Relaxed structures: P63/mmc MoS2(0001) on Fm-3m LiI(100)

12 cells of MoS2(0001) on 6 of LiI(100), with [11-20] along [01-3]; the film is strained by +4.5% and −2.4% in the plane and +0.1% along its normal. The learned potential PET-MAD placed the film on the substrate, for up to three pairs of terminations. DFT then relaxed up to 6 Å on each side of the interface, with the rest of the substrate held and the rest of the film rigid, and the same atoms of each slab alone.

The interface (42 I, 42 Li, 48 Mo and 96 S atoms), relaxed in r2SCAN+rVV10:
228
Lattice="4.2215 8.443 0 -8.443 8.443 0 0 0 56" pbc="T T F"
I -2.106 2.107 6.51
I -6.327 6.328 6.51
I -2.106 6.328 6.51
I 2.116 6.328 6.51
I -6.327 10.55 6.51
I -2.106 10.55 6.51
Li -4.216 4.223 6.775
Li 0.005 4.223 6.775
Li -8.438 8.444 6.775
Li -4.216 8.444 6.775
Li 0.005 8.444 6.775
Li -4.216 12.666 6.775
Li -2.097 2.118 9.438
Li -6.319 6.339 9.438
Li -2.097 6.339 9.438
Li 2.124 6.339 9.438
Li -6.319 10.561 9.438
Li -2.097 10.561 9.438
I -4.218 4.219 9.569
I 0.003 4.219 9.569
I -8.44 8.441 9.569
I -4.218 8.441 9.569
I 0.003 8.441 9.569
I -4.218 12.662 9.569
Li 0 0 12.488
I -2.111 2.111 12.488
Li -4.221 4.221 12.488
Li 0 4.221 12.488
I -6.332 6.332 12.488
I -2.111 6.332 12.488
I 2.111 6.332 12.488
Li -4.221 8.443 12.488
Li 0 8.443 12.488
I -6.332 10.554 12.488
I -2.111 10.554 12.488
Li -4.221 12.665 12.488
I 0 0 15.473
Li -2.111 2.111 15.473
I -4.221 4.221 15.473
I 0 4.221 15.473
Li -6.332 6.332 15.473
Li -2.111 6.332 15.473
Li 2.111 6.332 15.473
I -4.221 8.443 15.473
I 0 8.443 15.473
Li -6.332 10.554 15.473
Li -2.111 10.554 15.473
I -4.221 12.665 15.473
Li 0 0 18.458
I -2.111 2.111 18.458
Li -4.221 4.221 18.458
Li 0 4.221 18.458
I -6.332 6.332 18.458
I -2.111 6.332 18.458
I 2.111 6.332 18.458
Li -4.221 8.443 18.458
Li 0 8.443 18.458
I -6.332 10.554 18.458
I -2.111 10.554 18.458
Li -4.221 12.665 18.458
I -4.223 4.222 21.4
I -0.002 4.224 21.401
I -8.437 8.446 21.397
I -4.232 8.446 21.397
I 0 8.445 21.403
I -4.223 12.665 21.402
Li -6.333 6.334 21.49
Li -2.117 6.341 21.479
Li 2.111 6.34 21.469
Li -2.113 10.547 21.469
Li 2.11 10.549 21.486
Li -6.339 10.554 21.489
Li -0.006 0.012 24.223
Li -4.229 4.241 24.211
Li 0.006 4.233 24.214
Li -4.223 8.448 24.224
Li -0.001 8.457 24.245
Li -4.224 12.671 24.216
I -2.099 2.11 24.426
I -6.331 6.341 24.442
I -2.128 6.348 24.416
I 2.12 6.353 24.401
I -2.122 10.544 24.399
I -6.344 10.554 24.45
S 0.294 2.823 27.926
S -4.621 5.622 27.925
S -1.455 5.618 27.939
S 1.7 5.618 27.94
S -6.386 8.442 27.915
S -3.22 8.444 27.913
S -0.055 8.443 27.911
S 3.113 8.441 27.913
S -4.972 11.268 27.929
S -1.809 11.274 27.946
S 1.347 11.272 27.943
S -3.578 14.066 27.926
Mo 0.435 0.949 29.458
Mo -1.323 3.762 29.484
Mo 1.843 3.76 29.477
Mo -6.249 6.578 29.461
Mo -3.08 6.578 29.466
Mo 0.084 6.577 29.472
Mo 3.247 6.576 29.467
Mo -4.842 9.394 29.459
Mo -1.676 9.396 29.461
Mo 1.49 9.394 29.459
Mo -3.434 12.209 29.482
Mo -0.268 12.211 29.49
S 0.301 2.805 31.016
S -4.627 5.641 31.014
S -1.461 5.634 31.019
S 1.706 5.63 31.017
S -6.386 8.445 31.001
S -3.221 8.447 31.002
S -0.053 8.447 31.002
S 3.112 8.445 31.002
S -4.978 11.251 31.016
S -1.813 11.254 31.023
S 1.356 11.25 31.022
S -3.571 14.08 31.013
S 0.489 0.981 34.123
S -1.27 3.796 34.123
S 1.896 3.796 34.123
S -6.195 6.61 34.123
S -3.029 6.61 34.123
S 0.137 6.61 34.123
S 3.303 6.61 34.123
S -4.788 9.424 34.123
S -1.622 9.424 34.123
S 1.544 9.424 34.123
S -3.381 12.239 34.123
S -0.215 12.239 34.123
Mo -2.813 2.847 35.671
Mo 0.353 2.848 35.671
Mo -4.572 5.662 35.671
Mo -1.406 5.662 35.671
Mo 1.76 5.662 35.671
Mo -6.331 8.476 35.671
Mo -3.165 8.476 35.671
Mo 0.001 8.476 35.671
Mo 3.167 8.476 35.671
Mo -4.924 11.29 35.671
Mo -1.758 11.291 35.671
Mo -3.517 14.105 35.671
S 0.487 0.981 37.22
S -1.272 3.795 37.22
S 1.894 3.795 37.22
S -6.197 6.61 37.22
S -3.031 6.61 37.22
S 0.135 6.61 37.22
S 3.301 6.61 37.22
S -4.79 9.424 37.22
S -1.624 9.424 37.22
S 1.543 9.424 37.22
S -3.383 12.239 37.22
S -0.216 12.239 37.22
S -2.813 2.849 40.333
S 0.354 2.85 40.333
S -4.572 5.664 40.333
S -1.405 5.664 40.333
S 1.761 5.664 40.333
S -6.33 8.478 40.333
S -3.164 8.478 40.333
S 0.002 8.478 40.333
S 3.168 8.478 40.333
S -4.923 11.293 40.333
S -1.757 11.293 40.333
S -3.516 14.107 40.333
Mo 0.49 0.984 41.88
Mo -1.269 3.798 41.88
Mo 1.897 3.798 41.88
Mo -6.194 6.612 41.88
Mo -3.028 6.612 41.88
Mo 0.138 6.612 41.88
Mo 3.304 6.612 41.88
Mo -4.787 9.427 41.88
Mo -1.621 9.427 41.88
Mo 1.545 9.427 41.88
Mo -3.38 12.241 41.88
Mo -0.213 12.241 41.88
S -2.811 2.849 43.427
S 0.355 2.849 43.427
S -4.57 5.664 43.427
S -1.404 5.664 43.427
S 1.762 5.664 43.427
S -6.329 8.478 43.427
S -3.163 8.478 43.427
S 0.003 8.478 43.427
S 3.169 8.478 43.427
S -4.922 11.292 43.427
S -1.756 11.292 43.427
S -3.515 14.107 43.427
S -1.249 3.808 46.476
S -6.174 6.622 46.476
S -3.008 6.622 46.476
S 0.158 6.622 46.476
S -7.933 9.437 46.476
S -4.767 9.437 46.476
S -1.601 9.437 46.476
S 1.565 9.437 46.476
S -6.526 12.251 46.476
S -3.36 12.251 46.476
S -0.194 12.251 46.476
S -5.119 15.066 46.476
Mo -2.793 2.858 48.023
Mo 0.373 2.858 48.023
Mo -4.552 5.673 48.023
Mo -1.386 5.673 48.023
Mo 1.78 5.673 48.023
Mo -6.311 8.487 48.023
Mo -3.145 8.487 48.023
Mo 0.022 8.487 48.023
Mo 3.188 8.487 48.023
Mo -4.904 11.301 48.023
Mo -1.738 11.301 48.023
Mo -3.496 14.116 48.023
S -1.251 3.807 49.57
S -6.176 6.621 49.57
S -3.01 6.621 49.57
S 0.157 6.621 49.57
S -7.935 9.435 49.57
S -4.769 9.435 49.57
S -1.602 9.435 49.57
S 1.564 9.435 49.57
S -6.527 12.25 49.57
S -3.361 12.25 49.57
S -0.195 12.25 49.57
S -5.12 15.064 49.57

The strained slab of P63/mmc MoS2(0001) alone (48 Mo and 96 S atoms), relaxed in r2SCAN+rVV10:
144
Lattice="4.2215 8.443 0 -8.443 8.443 0 0 0 35.84" pbc="T T F"
S 0.297 2.818 7.11
S -4.628 5.632 7.11
S -1.462 5.632 7.11
S 1.704 5.632 7.11
S -6.387 8.446 7.11
S -3.221 8.446 7.11
S -0.055 8.446 7.11
S 3.111 8.446 7.11
S -4.98 11.261 7.11
S -1.814 11.26 7.11
S 1.352 11.261 7.11
S -3.573 14.075 7.11
Mo 0.433 0.952 8.652
Mo -1.325 3.766 8.652
Mo 1.841 3.766 8.652
Mo -6.251 6.58 8.652
Mo -3.084 6.58 8.652
Mo 0.082 6.58 8.652
Mo 3.248 6.58 8.652
Mo -4.843 9.395 8.652
Mo -1.677 9.394 8.652
Mo 1.489 9.395 8.652
Mo -3.436 12.209 8.652
Mo -0.27 12.209 8.652
S 0.297 2.817 10.195
S -4.628 5.632 10.194
S -1.462 5.632 10.195
S 1.704 5.632 10.195
S -6.387 8.446 10.194
S -3.221 8.446 10.194
S -0.055 8.446 10.195
S 3.111 8.446 10.195
S -4.98 11.26 10.195
S -1.814 11.26 10.195
S 1.352 11.26 10.195
S -3.573 14.075 10.194
S 0.463 0.961 13.268
S -1.296 3.775 13.268
S 1.87 3.775 13.268
S -6.221 6.59 13.268
S -3.055 6.59 13.268
S 0.111 6.59 13.268
S 3.277 6.59 13.268
S -4.814 9.404 13.268
S -1.648 9.404 13.268
S 1.518 9.404 13.268
S -3.407 12.218 13.268
S -0.241 12.218 13.268
Mo 0.327 2.827 14.816
Mo -4.598 5.641 14.816
Mo -1.432 5.641 14.816
Mo 1.734 5.641 14.816
Mo -6.357 8.456 14.816
Mo -3.191 8.456 14.816
Mo -0.025 8.456 14.816
Mo 3.141 8.456 14.816
Mo -4.95 11.27 14.816
Mo -1.784 11.27 14.816
Mo 1.382 11.27 14.816
Mo -3.543 14.085 14.816
S 0.461 0.961 16.364
S -1.298 3.775 16.364
S 1.868 3.775 16.364
S -6.223 6.589 16.364
S -3.057 6.59 16.364
S 0.109 6.59 16.364
S 3.276 6.59 16.364
S -4.816 9.404 16.364
S -1.65 9.404 16.364
S 1.516 9.404 16.364
S -3.409 12.218 16.364
S -0.242 12.218 16.364
S 0.328 2.829 19.478
S -4.598 5.644 19.478
S -1.431 5.644 19.478
S 1.735 5.644 19.478
S -6.356 8.458 19.478
S -3.19 8.458 19.478
S -0.024 8.458 19.478
S 3.142 8.458 19.478
S -4.949 11.272 19.478
S -1.783 11.272 19.478
S 1.383 11.272 19.478
S -3.542 14.087 19.478
Mo 0.464 0.963 21.024
Mo -1.295 3.778 21.024
Mo 1.871 3.778 21.024
Mo -6.22 6.592 21.024
Mo -3.054 6.592 21.024
Mo 0.112 6.592 21.024
Mo 3.278 6.592 21.024
Mo -4.813 9.406 21.024
Mo -1.647 9.406 21.024
Mo 1.519 9.406 21.024
Mo -3.406 12.221 21.024
Mo -0.239 12.221 21.024
S 0.329 2.829 22.571
S -4.596 5.643 22.571
S -1.43 5.643 22.571
S 1.736 5.643 22.571
S -6.355 8.458 22.571
S -3.189 8.458 22.571
S -0.023 8.458 22.571
S 3.143 8.458 22.571
S -4.948 11.272 22.571
S -1.782 11.272 22.571
S 1.384 11.272 22.571
S -3.541 14.086 22.571
S 0.484 0.974 25.62
S -1.275 3.788 25.62
S 1.891 3.788 25.62
S -6.2 6.602 25.62
S -3.034 6.602 25.62
S 0.132 6.602 25.62
S 3.298 6.602 25.62
S -4.793 9.417 25.62
S -1.627 9.417 25.62
S 1.539 9.417 25.62
S -3.386 12.231 25.62
S -0.22 12.231 25.62
Mo -2.819 2.838 27.167
Mo 0.347 2.838 27.167
Mo -4.578 5.652 27.167
Mo -1.412 5.652 27.167
Mo 1.754 5.652 27.167
Mo -6.337 8.467 27.167
Mo -3.171 8.466 27.167
Mo -0.005 8.466 27.167
Mo 3.162 8.467 27.167
Mo -4.93 11.281 27.167
Mo -1.764 11.281 27.167
Mo -3.522 14.095 27.167
S 0.482 0.972 28.714
S -1.277 3.786 28.714
S 1.89 3.786 28.714
S -6.202 6.601 28.714
S -3.035 6.601 28.714
S 0.131 6.601 28.714
S 3.297 6.601 28.714
S -4.795 9.415 28.714
S -1.628 9.415 28.714
S 1.538 9.415 28.714
S -3.387 12.229 28.714
S -0.221 12.229 28.714
